Relaxed point defects in SrCaGa4O8 (P21/c)

Each is one defect in a periodic cell, named by the atoms that it adds and removes. Nearby atoms may have rearranged, and its site needn't be the most stable one. Unless it was free, the lattice is the bulk crystal's, which may come from another functional.

O in place of one Sr atom (Ca8Ga32O65Sr7, charge +2, atomic moments summing to 1.7 μB), loosely relaxed in r2SCAN:
112
Lattice="8.1509 -8.8885 0.4949 -8.1509 -8.8885 -0.4949 7.8795 0 -10.1745" pbc="T T T"
O 3.84 -6.877 -10.158
O 5.664 -14.103 -9.869
O 6.458 -8.318 -9.855
O 5.869 -5.228 -9.903
O 3.779 -9.973 -9.748
O 6.491 -11.175 -9.599
O 6.672 -2.288 -9.599
Ga 2.006 -9.599 -9.377
O 4.214 -6.02 -9.387
O 14.31 -8.258 -9.315
O 11.979 -10.36 -9.216
Ga 5.476 -9.703 -9.07
Ca 7.847 -15.809 -8.854
Ga 10.263 -9.726 -8.858
Ga 6.434 -12.813 -8.798
Ga 6.591 -3.907 -8.777
Ga 9.695 -12.751 -8.737
Ca 7.951 -6.978 -8.72
Ga 9.814 -3.858 -8.701
Ga 13.653 -9.847 -8.607
O 1.558 -8.077 -8.482
O 8.091 -13.559 -8.401
O 1.515 -11.088 -8.369
O 8.195 -4.7 -8.393
Sr 12.288 -6.84 -8.23
O 2.794 -13.735 -8.137
O 2.756 -4.719 -8.137
O 10.073 -8.115 -7.951
O 9.584 -11.11 -7.855
O 5.16 -9.494 -7.273
O 6.252 -15.636 -7.135
O 5.799 -12.596 -7.053
O 6.263 -6.733 -7.12
O 5.864 -3.671 -7.101
O 13.11 -9.365 -6.904
Sr 3.585 -2.46 -6.903
Sr 3.59 -11.25 -6.762
O -0.481 -9.258 -6.8
Ga -2.097 -8.403 -6.782
Ca -0.165 -11.493 -6.663
Ga 1.153 -8.419 -6.715
O 7.835 -9.196 -6.498
Ga 2.153 -5.38 -6.547
Ga 2.243 -14.277 -6.447
Ga 6.204 -8.377 -6.279
Ga 5.614 -14.208 -6.163
Ca 7.879 -11.47 -6.209
Ga 9.455 -8.407 -6.207
Ga 5.658 -5.292 -6.227
O 1.132 -6.745 -5.949
O 3.893 -14.805 -5.816
O 1.547 -12.727 -5.692
O 3.857 -5.513 -5.665
O 1.39 -3.905 -5.664
O 2.092 -9.587 -5.638
O 9.236 -6.736 -5.481
O 10.383 -9.603 -5.148
O -2.494 -8.252 -4.992
O -1.398 -11.11 -4.724
O 4.011 -3.448 -4.612
O 6.33 -13.931 -4.472
O 6.394 -5.09 -4.534
O 4.004 -11.866 -4.355
O 6.063 -8.079 -4.441
Ga 2.27 -12.468 -4.016
O 6.939 -11.056 -4.043
Ga -1.469 -9.428 -4.034
Ca -0.04 -6.23 -4.048
Ga 2.227 -3.735 -4.034
Ga 1.713 -9.399 -3.859
Ga 5.661 -12.357 -3.729
Ga 5.704 -3.595 -3.716
Ca 8.016 -6.318 -3.565
Sr 4.243 -15.427 -3.45
O 0.086 -8.53 -3.486
Ga 10.113 -9.511 -3.378
Ga 6.757 -9.365 -3.351
Sr 4.293 -6.541 -3.388
O -5.179 -8.5 -3.158
O 2.056 -14.11 -3.142
O 2.058 -5.307 -3.084
O 1.599 -11.07 -3.023
O 1.879 -2.26 -3.012
O 2.908 -8.48 -2.807
O 8.498 -8.701 -2.68
O -1.891 -6.66 -2.357
O -1.993 -9.733 -2.227
O 5.044 -4.031 -2.056
O 5.099 -12.887 -2.022
O -0.325 -13.135 -1.924
O 6.347 -6.667 -1.861
O -0.236 -4.265 -1.887
Sr -4.34 -10.878 -1.787
O 5.967 -9.646 -1.697
Ga 1.506 -17.06 -1.558
Ga -1.878 -4.99 -1.558
Ga -1.937 -13.901 -1.49
Ga 1.312 -13.852 -1.457
Sr 3.706 -10.917 -1.454
Ga -1.469 -8.158 -1.462
Ga 1.387 -5.016 -1.359
Ca -0.086 -2.032 -1.433
Ca 0.025 -10.967 -1.261
Ga 2.318 -7.964 -1.124
O -6.676 -9.584 -0.9
Ga 5.692 -8.029 -0.81
O 1.097 -15.527 -0.732
O 1.026 -6.71 -0.725
O 3.963 -7.428 -0.472
O 2.074 -12.574 -0.375
O 1.667 -9.534 -0.376
O 2.235 -3.762 -0.334

O in place of one Sr atom (Ca8Ga32O65Sr7, charge -2), loosely relaxed in r2SCAN:
112
Lattice="8.1509 -8.8885 0.4949 -8.1509 -8.8885 -0.4949 7.8795 0 -10.1745" pbc="T T T"
O 3.933 -9.806 -10.03
O 6.574 -8.493 -9.977
O 5.708 -14.152 -9.829
O 6.353 -5.296 -9.791
O 6.528 -11.244 -9.569
O 6.69 -2.293 -9.486
Ga 2.222 -9.547 -9.38
O 14.35 -8.306 -9.311
O 11.974 -10.33 -9.206
Ga 5.534 -9.752 -9.106
Ca 7.913 -15.881 -8.85
Ga 6.542 -12.878 -8.78
Ga 10.24 -9.736 -8.832
Ca 7.776 -6.856 -8.844
Ga 9.827 -12.812 -8.674
Ga 6.608 -3.931 -8.656
Ga 13.644 -9.867 -8.576
Ga 9.829 -3.793 -8.649
O 1.673 -8.066 -8.465
O 8.191 -13.63 -8.415
O 1.827 -11.019 -8.33
O 2.843 -13.755 -8.191
Sr 12.296 -6.889 -8.234
O 2.872 -4.693 -8.045
O 10.019 -8.122 -7.938
O 8.257 -4.437 -7.94
O 9.583 -11.132 -7.847
O 5.047 -9.499 -7.366
O 6.261 -15.658 -7.158
O 5.897 -12.627 -7.036
O -0.428 -9.294 -6.959
O 6.315 -6.73 -7.047
O 5.776 -3.684 -7.013
O 13.091 -9.355 -6.887
Ga -2.035 -8.435 -6.804
Sr 3.567 -2.466 -6.755
Ga 1.197 -8.425 -6.713
Ca -0.152 -11.552 -6.648
Sr 3.681 -11.306 -6.625
Ga 2.234 -14.273 -6.505
O 7.701 -9.221 -6.461
Ga 2.259 -5.448 -6.5
Ga 6.057 -8.39 -6.313
Ga 5.651 -14.238 -6.155
Ga 9.321 -8.399 -6.223
Ga 5.546 -5.338 -6.172
Ca 7.969 -11.485 -6.137
O 1.056 -6.735 -5.987
O 3.898 -14.761 -5.848
O 1.607 -12.719 -5.678
O 1.5 -3.899 -5.65
O 2.146 -9.593 -5.638
O 3.843 -5.72 -5.597
O 9.237 -6.711 -5.496
O 10.209 -9.659 -5.207
O -2.475 -8.262 -5.045
O -1.289 -11.101 -4.63
O 6.323 -14.002 -4.451
O 5.605 -8.293 -4.526
O 6.338 -5.061 -4.474
O 3.976 -2.924 -4.28
O 4.017 -11.939 -4.237
O 6.834 -11.134 -4.111
Ga 2.26 -12.48 -3.963
Ga -1.506 -9.387 -3.968
Ca -0.029 -6.261 -3.958
Ga 2.274 -3.64 -4.002
Ga 1.744 -9.413 -3.859
Ga 5.644 -3.512 -3.707
Ga 5.689 -12.469 -3.596
O 0.124 -8.592 -3.622
Sr 4.276 -15.448 -3.456
Ga 6.598 -9.423 -3.482
Ca 8.075 -6.305 -3.518
Ga 9.807 -9.489 -3.437
O -5.377 -8.478 -3.387
Sr 4.287 -6.507 -3.35
O 8.219 -8.591 -3.188
O 1.985 -14.095 -3.092
O 1.621 -11.061 -2.977
O 2.102 -5.215 -3.034
O 1.572 -2.221 -3.023
O 2.867 -8.428 -2.781
O -1.69 -6.732 -2.432
O -2.226 -9.633 -2.262
Sr -4.454 -10.868 -2.022
O -0.342 -4.279 -1.981
O 5.07 -4.024 -1.997
O 5.084 -12.963 -1.917
O 6.397 -6.626 -1.843
O -0.31 -12.97 -1.731
O 5.987 -9.671 -1.716
Ga -6.016 -7.928 -1.741
O -4.222 -7.323 -1.577
Ga -1.893 -13.862 -1.452
Ga 1.31 -13.773 -1.364
Sr 3.719 -10.949 -1.419
Ga -1.965 -5.178 -1.4
Ga 1.273 -4.924 -1.377
Ca -0.146 -10.648 -1.287
Ga -2.344 -8.017 -1.261
Ca -0.046 -2.039 -1.322
Ga 2.364 -7.922 -1.07
O -6.538 -9.465 -0.875
Ga 5.789 -8.044 -0.832
O 1.017 -15.484 -0.745
O 1.254 -6.563 -0.557
O 4.055 -7.474 -0.462
O -3.497 -6.538 -0.487
O 1.705 -9.513 -0.368
O 2.232 -12.61 -0.302
O 1.996 -3.592 -0.307

O in place of one Sr atom (Ca8Ga32O65Sr7, charge -4), loosely relaxed in r2SCAN:
112
Lattice="8.1509 -8.8885 0.4949 -8.1509 -8.8885 -0.4949 7.8795 0 -10.1745" pbc="T T T"
O 5.664 -14.164 -9.901
O 5.895 -5.235 -9.87
O 6.521 -11.212 -9.593
O 3.882 -10.162 -9.603
O 6.64 -2.255 -9.634
O 14.305 -8.305 -9.42
Ga 2.141 -9.638 -9.314
O 11.917 -10.35 -9.223
Ca 7.889 -15.874 -8.975
Ga 6.488 -12.86 -8.866
Ga 5.579 -9.634 -8.914
Ca 7.311 -6.853 -8.91
Ga 10.193 -9.711 -8.845
Ga 6.503 -3.889 -8.805
Ga 9.745 -12.761 -8.717
Ga 13.596 -9.851 -8.661
Ga 9.784 -3.857 -8.666
O 8.144 -13.647 -8.556
O 1.556 -8.111 -8.489
O 1.558 -11.09 -8.305
Sr 12.27 -6.849 -8.257
O 8.143 -4.54 -8.258
O 2.795 -13.759 -8.143
O 5.4 -7.934 -8.137
O 2.808 -4.638 -8.107
O 9.466 -11.089 -7.881
O 10.058 -8.146 -7.876
O 6.298 -15.724 -7.223
O 5.831 -12.806 -7.129
O 5.793 -3.663 -7.087
O 5.731 -10.186 -7.048
O 13.116 -9.392 -6.943
Sr 3.691 -11.293 -6.782
O -0.433 -9.326 -6.83
Ga -2.045 -8.466 -6.844
Sr 3.525 -2.461 -6.786
Ca -0.213 -11.603 -6.725
Ga 1.17 -8.399 -6.71
O 6.881 -6.562 -6.6
Ga 2.277 -5.394 -6.535
Ga 2.307 -14.266 -6.426
Ga 6.1 -8.355 -6.449
Ca 7.656 -11.334 -6.289
Ga 5.709 -14.335 -6.161
Ga 5.659 -5.317 -6.172
Ga 9.432 -8.368 -6.133
O 1.085 -6.699 -6.002
O 7.799 -9.109 -5.932
O 3.963 -14.794 -5.819
O 1.573 -12.703 -5.713
O 2.225 -9.512 -5.674
O 3.908 -5.705 -5.73
O 1.48 -3.867 -5.688
O 9.476 -6.745 -5.284
O 10.433 -9.564 -5.125
O -2.485 -8.185 -5.096
O -1.321 -11.092 -4.717
O 5.548 -8.248 -4.61
O 6.348 -13.994 -4.459
O 6.288 -4.985 -4.411
O 3.983 -11.916 -4.343
O 3.944 -2.937 -4.347
O 6.866 -11.152 -4.07
Ga -1.523 -9.381 -4.087
Ga 2.225 -12.433 -4.008
Ca -0.015 -6.263 -3.997
Ga 2.224 -3.574 -4.034
Ga 1.737 -9.365 -3.911
Ga 5.638 -12.434 -3.699
Ga 6.617 -9.377 -3.654
O 0.092 -8.565 -3.707
Ga 5.59 -3.444 -3.699
Ca 7.982 -6.377 -3.635
Sr 4.244 -6.484 -3.47
Sr 4.242 -15.424 -3.391
Ga 9.868 -9.423 -3.401
O -5.326 -8.437 -3.331
O 1.994 -14.035 -3.115
O 2.037 -5.174 -3.074
O 1.608 -11.003 -3.027
O 8.217 -8.662 -3.01
O 1.623 -2.177 -2.987
O 2.782 -8.336 -2.801
O -2.314 -9.639 -2.431
O -1.713 -6.617 -2.398
O 5.077 -12.91 -1.995
O 5.036 -3.951 -1.991
Sr -4.444 -10.852 -1.869
O 5.873 -9.609 -1.85
O 6.317 -6.593 -1.905
O -0.325 -12.957 -1.753
O -0.278 -4.09 -1.826
Ga -5.779 -7.895 -1.616
Ga -1.919 -13.832 -1.509
Sr 3.674 -10.907 -1.46
Ga -1.868 -4.998 -1.495
Ca -0.13 -1.765 -1.5
Ga 1.293 -13.764 -1.394
Ga -2.392 -8.05 -1.388
Ga 1.331 -4.872 -1.359
Ca -0.235 -10.563 -1.27
O -4.08 -7.362 -1.216
Ga 2.265 -7.866 -1.08
O -6.472 -9.467 -0.86
Ga 5.685 -8.017 -0.926
O 1.117 -15.49 -0.777
O 1.112 -6.534 -0.603
O 3.968 -7.454 -0.458
O 1.692 -9.49 -0.39
O 2.221 -12.582 -0.341
O 2.249 -3.703 -0.283
O -1.235 -8.66 -0.123

O in place of one Sr atom (Ca8Ga32O65Sr7, charge -1, atomic moments summing to 0.8 μB), loosely relaxed in r2SCAN:
112
Lattice="8.1509 -8.8885 0.4949 -8.1509 -8.8885 -0.4949 7.8795 0 -10.1745" pbc="T T T"
O 3.862 -9.908 -9.955
O 6.453 -8.413 -9.911
O 5.737 -14.169 -9.828
O 6.131 -5.339 -9.836
O 6.516 -11.232 -9.597
O 6.662 -2.331 -9.554
Ga 2.137 -9.619 -9.347
O 14.356 -8.307 -9.313
O 11.972 -10.297 -9.236
Ga 5.489 -9.772 -9.091
Ca 7.767 -6.827 -8.856
Ca 7.883 -15.838 -8.834
Ga 6.512 -12.859 -8.781
Ga 10.242 -9.719 -8.829
Ga 9.802 -12.78 -8.669
Ga 6.55 -3.969 -8.725
Ga 9.826 -3.85 -8.657
Ga 13.651 -9.88 -8.598
O 1.615 -8.104 -8.473
O 8.165 -13.584 -8.376
O 1.721 -11.084 -8.306
O 2.837 -13.774 -8.16
Sr 12.29 -6.9 -8.239
O 2.859 -4.718 -8.094
O 8.214 -4.537 -8.097
O 10.023 -8.108 -7.928
O 9.606 -11.11 -7.821
O 5.1 -9.524 -7.334
O 6.247 -15.665 -7.143
O 6.328 -6.749 -7.067
O 5.86 -12.625 -7.04
O 5.791 -3.709 -7.05
O 13.116 -9.376 -6.9
O -0.443 -9.31 -6.873
Ga -2.05 -8.442 -6.793
Sr 3.584 -2.466 -6.761
Ca -0.185 -11.585 -6.68
Ga 1.171 -8.411 -6.7
Sr 3.644 -11.288 -6.645
Ga 2.245 -14.278 -6.469
Ga 2.268 -5.44 -6.518
O 7.758 -9.244 -6.392
Ga 6.118 -8.402 -6.303
Ga 5.648 -14.234 -6.15
Ca 7.957 -11.512 -6.158
Ga 9.367 -8.393 -6.197
Ga 5.557 -5.358 -6.193
O 1.04 -6.709 -6.002
O 3.904 -14.764 -5.808
O 1.589 -12.721 -5.672
O 1.529 -3.878 -5.662
O 2.164 -9.551 -5.635
O 3.853 -5.741 -5.628
O 9.243 -6.709 -5.459
O 10.336 -9.57 -5.15
O -2.486 -8.267 -5.024
O -1.255 -11.134 -4.623
O 5.731 -8.24 -4.504
O 6.349 -5.074 -4.498
O 6.325 -13.981 -4.443
O 4.01 -11.912 -4.265
O 4.012 -2.929 -4.296
O 6.882 -11.11 -4.108
Ga 2.261 -12.472 -3.969
Ga -1.475 -9.417 -4.009
Ca -0.019 -6.244 -3.975
Ga 2.31 -3.63 -4.013
Ga 1.737 -9.393 -3.866
Ga 5.663 -3.536 -3.712
Ga 5.684 -12.414 -3.648
O 0.115 -8.556 -3.611
Sr 4.271 -15.429 -3.474
Ga 6.688 -9.397 -3.463
Ca 8.058 -6.305 -3.508
Ga 9.924 -9.464 -3.386
Sr 4.298 -6.527 -3.375
O -5.249 -8.479 -3.254
O 2.054 -14.096 -3.082
O 8.321 -8.606 -3.051
O 2.13 -5.22 -3.069
O 1.617 -11.051 -2.994
O 1.642 -2.213 -3.008
O 2.877 -8.451 -2.773
O -1.821 -6.668 -2.377
O -2.19 -9.659 -2.275
Sr -4.423 -10.941 -1.975
O -0.248 -4.267 -1.985
O 5.092 -4.054 -2.004
O 5.145 -12.858 -1.931
O -0.283 -13.055 -1.803
O 6.396 -6.656 -1.845
O 5.997 -9.664 -1.729
Ga -6.083 -8 -1.695
Ga -1.882 -13.898 -1.457
Ga -1.869 -5.032 -1.452
Ga 1.358 -13.794 -1.367
Sr 3.719 -10.901 -1.438
Ga 1.37 -4.932 -1.391
Ca -0.079 -2.002 -1.395
Ca -0.059 -10.785 -1.288
Ga -2.224 -8.087 -1.32
Ga 2.355 -7.925 -1.075
O -4.186 -7.405 -1.014
O -4.194 -6.066 -1.028
O -6.585 -9.533 -0.859
Ga 5.771 -8.054 -0.827
O 1.057 -15.494 -0.716
O 1.2 -6.581 -0.614
O 4.04 -7.464 -0.464
O 1.672 -9.497 -0.357
O 2.14 -12.524 -0.311
O 2.115 -3.651 -0.302

O in place of one Sr atom (Ca8Ga32O65Sr7, charge -3, atomic moments summing to 0.9 μB), loosely relaxed in r2SCAN:
112
Lattice="8.1509 -8.8885 0.4949 -8.1509 -8.8885 -0.4949 7.8795 0 -10.1745" pbc="T T T"
O 6.614 -8.629 -10.218
O 5.66 -14.163 -9.895
O 5.945 -5.285 -9.875
O 6.51 -11.246 -9.638
O 3.894 -10.057 -9.607
O 6.636 -2.276 -9.622
O 14.317 -8.312 -9.407
Ga 2.125 -9.616 -9.31
O 11.907 -10.33 -9.204
Ca 7.878 -15.858 -8.959
Ga 5.612 -9.675 -8.96
Ca 7.479 -6.837 -9
Ga 6.48 -12.868 -8.847
Ga 10.178 -9.698 -8.841
Ga 6.511 -3.92 -8.81
Ga 9.744 -12.746 -8.707
Ga 13.601 -9.857 -8.652
Ga 9.794 -3.859 -8.672
O 8.143 -13.631 -8.536
O 1.548 -8.096 -8.482
O 1.575 -11.088 -8.316
Sr 12.259 -6.859 -8.251
O 8.161 -4.562 -8.252
O 2.811 -13.737 -8.131
O 2.81 -4.628 -8.104
O 5.265 -7.846 -8.01
O 9.458 -11.074 -7.871
O 9.979 -8.114 -7.897
O 6.271 -15.716 -7.213
O 5.814 -12.789 -7.11
O 5.717 -10.156 -7.128
O 5.788 -3.682 -7.102
O 13.116 -9.387 -6.937
Sr 3.674 -11.308 -6.769
O -0.436 -9.324 -6.82
Ga -2.05 -8.46 -6.831
O 6.7 -6.644 -6.831
Sr 3.518 -2.435 -6.798
Ca -0.213 -11.595 -6.719
Ga 1.162 -8.39 -6.701
Ga 2.246 -5.383 -6.544
Ga 2.273 -14.256 -6.428
Ga 6.065 -8.447 -6.359
Ca 7.684 -11.375 -6.27
Ga 5.665 -14.332 -6.156
Ga 5.581 -5.321 -6.211
Ga 9.395 -8.34 -6.13
O 1.053 -6.684 -6.014
O 7.781 -9.129 -5.933
O 3.915 -14.823 -5.812
O 1.583 -12.677 -5.705
O 2.242 -9.499 -5.682
O 3.866 -5.746 -5.73
O 1.459 -3.841 -5.702
O 9.3 -6.668 -5.372
O 10.442 -9.499 -5.136
O -2.478 -8.199 -5.076
O -1.305 -11.113 -4.701
O 5.535 -8.283 -4.572
O 6.322 -14.003 -4.457
O 6.32 -5.043 -4.489
O 3.967 -2.989 -4.394
O 3.992 -11.919 -4.343
O 6.866 -11.148 -4.08
Ga -1.507 -9.395 -4.075
Ga 2.233 -3.578 -4.052
Ga 2.238 -12.432 -3.996
Ca -0.024 -6.274 -4.005
Ga 1.757 -9.371 -3.915
Ga 5.645 -12.433 -3.692
O 0.111 -8.577 -3.705
Ga 5.616 -3.493 -3.739
Ga 6.645 -9.381 -3.608
Sr 4.248 -6.485 -3.461
Ca 8.067 -6.32 -3.481
Sr 4.265 -15.418 -3.368
Ga 9.888 -9.41 -3.4
O -5.31 -8.43 -3.322
O 2.008 -14.039 -3.104
O 2.04 -5.174 -3.094
O 1.623 -11.004 -3.018
O 8.242 -8.638 -3.015
O 1.654 -2.171 -3.002
O 2.813 -8.353 -2.804
O -2.277 -9.635 -2.396
O -1.686 -6.627 -2.384
O 5.088 -12.909 -1.986
O 5.048 -3.978 -2.03
Sr -4.417 -10.86 -1.882
O 6.319 -6.598 -1.894
O -0.318 -12.988 -1.794
O 5.903 -9.62 -1.828
O -0.267 -4.084 -1.824
Ga -5.77 -7.889 -1.607
Ga -1.922 -13.834 -1.501
Ga -1.852 -5 -1.496
Ca -0.105 -1.775 -1.474
Ga 1.308 -13.761 -1.376
Sr 3.686 -10.906 -1.44
Ga -2.39 -8.038 -1.376
Ga 1.349 -4.86 -1.381
Ca -0.213 -10.584 -1.295
O -4.072 -7.337 -1.213
Ga 2.291 -7.878 -1.092
O -6.452 -9.472 -0.865
Ga 5.701 -8.024 -0.911
O 1.109 -15.493 -0.782
O 1.149 -6.527 -0.627
O 3.982 -7.467 -0.453
O 1.672 -9.477 -0.386
O 2.212 -12.564 -0.331
O 2.262 -3.697 -0.289

O in place of one Sr atom (Ca8Ga32O65Sr7, charge +3, atomic moments summing to 0.9 μB), loosely relaxed in r2SCAN:
112
Lattice="8.1509 -8.8885 0.4949 -8.1509 -8.8885 -0.4949 7.8795 0 -10.1745" pbc="T T T"
O 4.878 -7.255 -10.16
O 5.414 -5.009 -9.97
O 6.206 -8.048 -9.91
O 5.774 -14.094 -9.843
O 3.692 -10.102 -9.748
O 6.519 -11.068 -9.576
O 6.551 -2.318 -9.621
O 11.96 -10.181 -9.379
Ga 1.9 -9.724 -9.421
O 4.743 -6.212 -9.375
O 14.266 -8.243 -9.335
Ga 5.36 -9.718 -9.1
Ca 7.779 -15.725 -8.889
Ga 6.456 -12.736 -8.79
Ga 10.265 -9.71 -8.843
Ga 6.553 -3.921 -8.784
Ga 9.745 -12.752 -8.726
O 8.112 -4.854 -8.742
Ga 9.75 -3.972 -8.745
Ga 13.603 -9.829 -8.616
Ca 8.052 -7.094 -8.58
O 1.436 -8.187 -8.545
O 1.391 -11.206 -8.413
O 8.105 -13.466 -8.321
Sr 12.273 -6.81 -8.25
O 2.665 -13.837 -8.114
O 2.84 -4.669 -8.14
O 10.104 -8.118 -7.896
O 9.697 -11.117 -7.81
O 5.045 -9.393 -7.33
O 6.206 -15.632 -7.145
O 5.725 -12.562 -7.093
O 6.414 -6.719 -7.084
O 5.938 -3.71 -7.069
O 13.068 -9.378 -6.902
O -0.51 -9.254 -6.867
Sr 3.534 -11.26 -6.805
Ga -2.143 -8.392 -6.796
O 7.806 -9.206 -6.673
Ga 1.141 -8.408 -6.74
Sr 3.637 -2.479 -6.731
Ca -0.182 -11.513 -6.568
Ga 2.293 -5.418 -6.552
Ga 2.215 -14.333 -6.388
Ga 6.184 -8.382 -6.314
Ga 5.573 -14.179 -6.2
Ca 7.977 -11.5 -6.161
Ga 9.413 -8.446 -6.176
Ga 5.642 -5.342 -6.2
O 1.097 -6.714 -6.101
O 3.883 -14.805 -5.777
O 1.526 -12.765 -5.667
O 1.998 -9.626 -5.666
O 3.903 -5.723 -5.72
O 1.49 -3.956 -5.637
O 9.205 -6.787 -5.423
O 10.225 -9.706 -5.127
O -2.44 -8.27 -4.988
O 6.34 -13.836 -4.557
O -1.289 -11.067 -4.599
O 6.07 -8.061 -4.484
O 6.343 -5.017 -4.5
O 3.968 -11.779 -4.4
O 3.987 -3.02 -4.337
Ca -0.003 -6.08 -4.248
O 6.933 -11.006 -4.066
Ga 2.277 -12.468 -4.011
Ga 2.286 -3.69 -3.986
Ga -1.43 -9.381 -3.94
Ga 1.738 -9.409 -3.87
Ga 5.627 -12.291 -3.81
Ga 5.66 -3.503 -3.694
O 0.172 -8.385 -3.52
Ca 7.969 -6.26 -3.526
Sr 4.276 -15.481 -3.419
Ga 6.73 -9.321 -3.355
Sr 4.268 -6.523 -3.426
Ga 10.034 -9.576 -3.346
O -5.205 -8.563 -3.168
O 2.151 -14.1 -3.12
O 1.995 -5.301 -3.079
O 1.58 -11.064 -3.029
O 1.658 -2.297 -2.958
O 2.956 -8.553 -2.793
O 8.456 -8.668 -2.655
O -1.728 -6.583 -2.481
O 5.071 -12.863 -2.114
O -1.678 -9.536 -2.076
O -0.278 -13.243 -1.984
O 5.117 -3.961 -1.985
Sr -4.423 -10.929 -1.856
O 6.276 -6.686 -1.858
O 5.888 -9.627 -1.73
Ga -0.789 -7.932 -1.679
Ga -1.931 -4.975 -1.652
Ga 1.49 -17.088 -1.556
O -0.302 -4.204 -1.646
Ga -1.921 -13.92 -1.488
Ga 1.369 -13.885 -1.454
Sr 3.692 -10.953 -1.492
Ca -0.234 -1.975 -1.465
Ga 1.295 -5.06 -1.363
Ca 0.009 -11.062 -1.287
Ga 2.311 -8.031 -1.143
O 0.777 -6.912 -0.954
O -6.73 -9.652 -0.939
Ga 5.587 -8.035 -0.813
O 1.15 -15.547 -0.705
O 3.867 -7.341 -0.475
O 2.038 -12.555 -0.369
O 1.509 -9.48 -0.304
O 2.364 -4.002 -0.334

O in place of one Ca atom (Ca7Ga32O65Sr8, charge +2, atomic moments summing to 1.7 μB), loosely relaxed in r2SCAN:
112
Lattice="8.1509 -8.8885 0.4949 -8.1509 -8.8885 -0.4949 7.8795 0 -10.1745" pbc="T T T"
O 5.481 -13.993 -9.939
O 6.239 -8.291 -9.875
O 5.58 -5.156 -9.864
O 3.897 -10.451 -9.664
O 6.761 -11.175 -9.541
O 6.656 -2.262 -9.523
Ga 2.14 -9.774 -9.365
O 14.239 -8.245 -9.313
Ga 5.554 -9.83 -9.095
O 11.952 -10.418 -8.971
Ga 6.186 -12.755 -8.872
Ga 10.197 -9.787 -8.798
Ca 7.939 -7.007 -8.839
Ga 6.49 -3.95 -8.817
Ga 9.733 -3.921 -8.766
Ga 9.839 -12.852 -8.713
Sr 4.178 -6.887 -8.669
Ga 13.67 -9.808 -8.536
O 1.464 -11.18 -8.377
O 8.117 -4.739 -8.438
O 7.904 -13.75 -8.256
O 2.234 -8.321 -8.278
Sr 12.28 -6.887 -8.262
O 2.765 -13.785 -8.238
O 2.644 -5.033 -8.162
O 9.522 -11.255 -7.862
O 10.018 -8.161 -7.938
O 7.766 -15.039 -7.783
O 5.058 -9.297 -7.397
O 6.54 -15.258 -7.258
O 6.295 -6.697 -7.176
O 5.737 -12.414 -7.128
O -0.33 -9.228 -7.083
O 5.815 -3.663 -7.091
Sr 3.51 -11.099 -6.88
O 13.161 -9.123 -6.853
Ga -1.878 -8.388 -6.784
Sr 3.623 -2.34 -6.757
Ca -0.172 -11.512 -6.703
Ga 1.285 -8.414 -6.728
Ga 2.232 -14.3 -6.551
O 7.768 -9.196 -6.524
Ga 2.219 -5.43 -6.399
Ga 6.162 -8.337 -6.293
Ga 9.384 -8.388 -6.186
Ga 5.64 -5.286 -6.194
O 3.962 -14.973 -6.071
Ca 7.949 -11.429 -6.111
Ga 5.246 -13.692 -5.919
O 1.054 -6.767 -5.936
O 3.913 -5.892 -5.855
O 1.612 -12.734 -5.755
O 1.556 -3.825 -5.732
O 2.087 -9.637 -5.589
O 9.216 -6.697 -5.514
O 10.297 -9.594 -5.148
O -2.107 -8.027 -5.018
O 4.192 -12.406 -4.713
O -1.323 -11.044 -4.717
O 6.442 -13.891 -4.526
O 5.803 -8.131 -4.509
O 6.367 -5.023 -4.521
O 3.979 -3.024 -4.407
Ga 2.39 -12.541 -4.095
O 6.82 -11.015 -4.138
Ca -0.139 -6.423 -3.978
Ga 2.248 -3.596 -4.027
Ga -1.444 -9.396 -3.938
Ga 1.824 -9.445 -3.808
Ga 5.646 -3.482 -3.764
Ga 5.778 -12.39 -3.609
Sr 4.255 -15.454 -3.532
Sr 4.264 -6.461 -3.45
Ca 8.054 -6.299 -3.547
Ga 9.925 -9.43 -3.359
Ga 6.687 -9.324 -3.431
O 0.182 -8.75 -3.336
O -5.195 -8.482 -3.293
O 2.075 -14.122 -3.175
O 2.002 -5.22 -3.153
O 8.33 -8.557 -3.093
O 1.949 -11.14 -3.005
O 1.621 -2.195 -3.014
O 2.955 -8.433 -2.786
O -1.926 -6.636 -2.381
O -2.237 -9.666 -2.27
O 5.08 -4.025 -2.085
O 5.016 -12.868 -2.019
O -0.289 -13.051 -1.861
Sr -4.431 -10.97 -1.929
O 6.364 -6.633 -1.877
O -0.362 -4.212 -1.87
O 6.006 -9.654 -1.719
Ga -5.813 -8.002 -1.603
Ga -1.909 -13.869 -1.533
Ga 1.34 -13.82 -1.488
Ga -1.976 -5.002 -1.475
Ca 0.007 -10.759 -1.401
Ga -2.438 -8.068 -1.351
Ga 1.286 -4.953 -1.444
Ca -0.017 -1.939 -1.309
Sr 3.792 -10.89 -1.246
Ga 2.344 -7.949 -1.109
O -6.442 -9.572 -0.873
Ga 5.763 -8.026 -0.849
O -4.174 -7.612 -0.834
O 1.24 -15.485 -0.736
O 1.15 -6.629 -0.697
O 4.011 -7.536 -0.427
O 2.095 -3.688 -0.392
O 2.091 -12.619 -0.314
O 1.7 -9.537 -0.347
